Relaxed structures: Al0.6875Ga0.3125As/AlP on AlP(110)

Each layer is strained to the substrate's lattice, and an alloy is one quasirandom cell.

Bulk Al0.6875Ga0.3125As, strained in its (110) plane (11 Al, 16 As and 5 Ga atoms), relaxed in r2SCAN+rVV10:
32
Lattice="7.7259 0 0 0 10.926 0 0 0 8.1953" pbc="T T T"
Al 0.002 0.026 1.022
Al 3.862 0.025 1.022
As 1.931 4.069 1.025
As 5.796 4.066 1.023
Al 3.865 5.489 1.027
Al 7.725 5.491 1.026
As 1.932 9.533 1.023
As 5.794 9.537 1.024
As 0 1.338 3.075
As 3.863 1.334 3.072
Al 1.933 2.758 3.075
Al 5.793 2.758 3.075
As 0.003 6.799 3.073
As 3.859 6.804 3.076
Al 1.929 8.226 3.075
Ga 5.796 8.22 3.075
Ga 0 0.021 5.124
Al 3.861 0.034 5.125
As 1.928 4.07 5.122
As 5.799 4.068 5.123
Ga 3.865 5.49 5.122
Al 7.725 5.497 5.121
As 1.936 9.534 5.124
As 5.789 9.538 5.122
As 0 1.341 7.168
As 3.864 1.337 7.172
Al 1.933 2.759 7.169
Al 5.793 2.759 7.169
As 0 6.797 7.171
As 3.864 6.803 7.17
Ga 1.93 8.221 7.168
Ga 5.797 8.222 7.169

A superlattice of the two layers (54 Al, 32 As, 10 Ga and 32 P atoms), relaxed in r2SCAN:
128
Lattice="7.7259 0 0 0 10.926 0 0 0 31.8423" pbc="T T T"
Al 0.001 0.054 1.006
Al 3.863 0.054 1.001
As 1.931 4.082 1.021
As 5.795 4.08 1.019
Al 3.865 5.516 1.003
Al 7.725 5.517 0.998
As 1.932 9.544 1.021
As 5.795 9.547 1.022
As 0 1.358 3.067
As 3.863 1.352 3.062
Al 1.933 2.781 3.076
Al 5.793 2.78 3.076
As 0.004 6.815 3.061
As 3.858 6.821 3.065
Al 1.928 8.248 3.079
Ga 5.795 8.241 3.081
Ga 0 0.041 5.119
Al 3.86 0.054 5.12
As 1.928 4.089 5.124
As 5.799 4.087 5.125
Ga 3.865 5.51 5.117
Al 7.725 5.515 5.115
As 1.936 9.554 5.127
As 5.788 9.558 5.127
As 0 1.36 7.167
As 3.864 1.356 7.17
Al 1.933 2.778 7.171
Al 5.793 2.777 7.171
As 0 6.814 7.169
As 3.864 6.82 7.168
Ga 1.93 8.238 7.171
Ga 5.797 8.24 7.172
Al 0.002 0.045 9.216
Al 3.862 0.044 9.217
As 1.931 4.086 9.224
As 5.796 4.084 9.223
Al 3.865 5.506 9.22
Al 7.725 5.509 9.22
As 1.932 9.552 9.223
As 5.795 9.557 9.222
As 0.001 1.359 11.268
As 3.863 1.354 11.267
Al 1.933 2.778 11.277
Al 5.793 2.777 11.277
As 0.004 6.818 11.266
As 3.858 6.823 11.267
Al 1.928 8.246 11.276
Ga 5.796 8.239 11.274
Ga 0 0.046 13.319
Al 3.86 0.058 13.322
As 1.928 4.087 13.329
As 5.799 4.085 13.33
Ga 3.865 5.513 13.315
Al 7.725 5.518 13.316
As 1.936 9.553 13.329
As 5.788 9.557 13.325
As 0 1.355 15.371
As 3.863 1.353 15.376
Al 1.933 2.788 15.39
Al 5.793 2.787 15.392
As 0 6.812 15.371
As 3.864 6.816 15.368
Ga 1.93 8.25 15.388
Ga 5.796 8.25 15.384
P 1.931 4.086 17.361
P 5.795 4.086 17.362
Al 0 5.436 17.383
Al 3.863 5.433 17.379
P 1.932 9.548 17.359
P 5.794 9.547 17.357
Al 0 10.893 17.373
Al 3.863 10.893 17.378
P 0 1.347 19.291
P 3.863 1.348 19.294
Al 1.931 2.708 19.284
Al 5.794 2.708 19.284
P 0 6.813 19.297
P 3.863 6.813 19.293
Al 1.931 8.172 19.281
Al 5.794 8.173 19.28
P 1.931 4.078 21.215
P 5.794 4.078 21.215
Al 0 5.443 21.223
Al 3.863 5.443 21.221
P 1.931 9.542 21.213
P 5.794 9.542 21.213
Al 0 10.907 21.221
Al 3.863 10.907 21.222
Al 1.931 2.713 23.148
Al 5.794 2.713 23.148
Al 1.931 8.177 23.147
Al 5.794 8.177 23.147
P 0 1.347 23.152
P 3.863 1.347 23.153
P 0 6.811 23.152
P 3.863 6.811 23.152
P 1.931 4.079 25.079
P 5.794 4.079 25.079
Al 0 5.445 25.084
Al 3.863 5.445 25.083
P 1.931 9.542 25.079
P 5.794 9.542 25.079
Al 0 10.908 25.083
Al 3.863 10.908 25.084
P 0 1.346 27.017
P 3.863 1.346 27.016
Al 1.931 2.712 27.009
Al 5.794 2.712 27.009
P 0 6.81 27.016
P 3.863 6.81 27.017
Al 1.931 8.175 27.009
Al 5.794 8.176 27.01
P 1.931 4.08 28.937
P 5.794 4.08 28.937
Al 0 5.44 28.947
Al 3.863 5.44 28.948
P 1.931 9.543 28.938
P 5.794 9.543 28.94
Al 0 10.903 28.949
Al 3.863 10.903 28.948
P 0 1.352 30.874
P 3.863 1.352 30.871
Al 1.931 2.702 30.854
Al 5.794 2.701 30.853
P 0 6.815 30.87
P 3.863 6.815 30.873
Al 1.931 8.165 30.854
Al 5.794 8.164 30.857
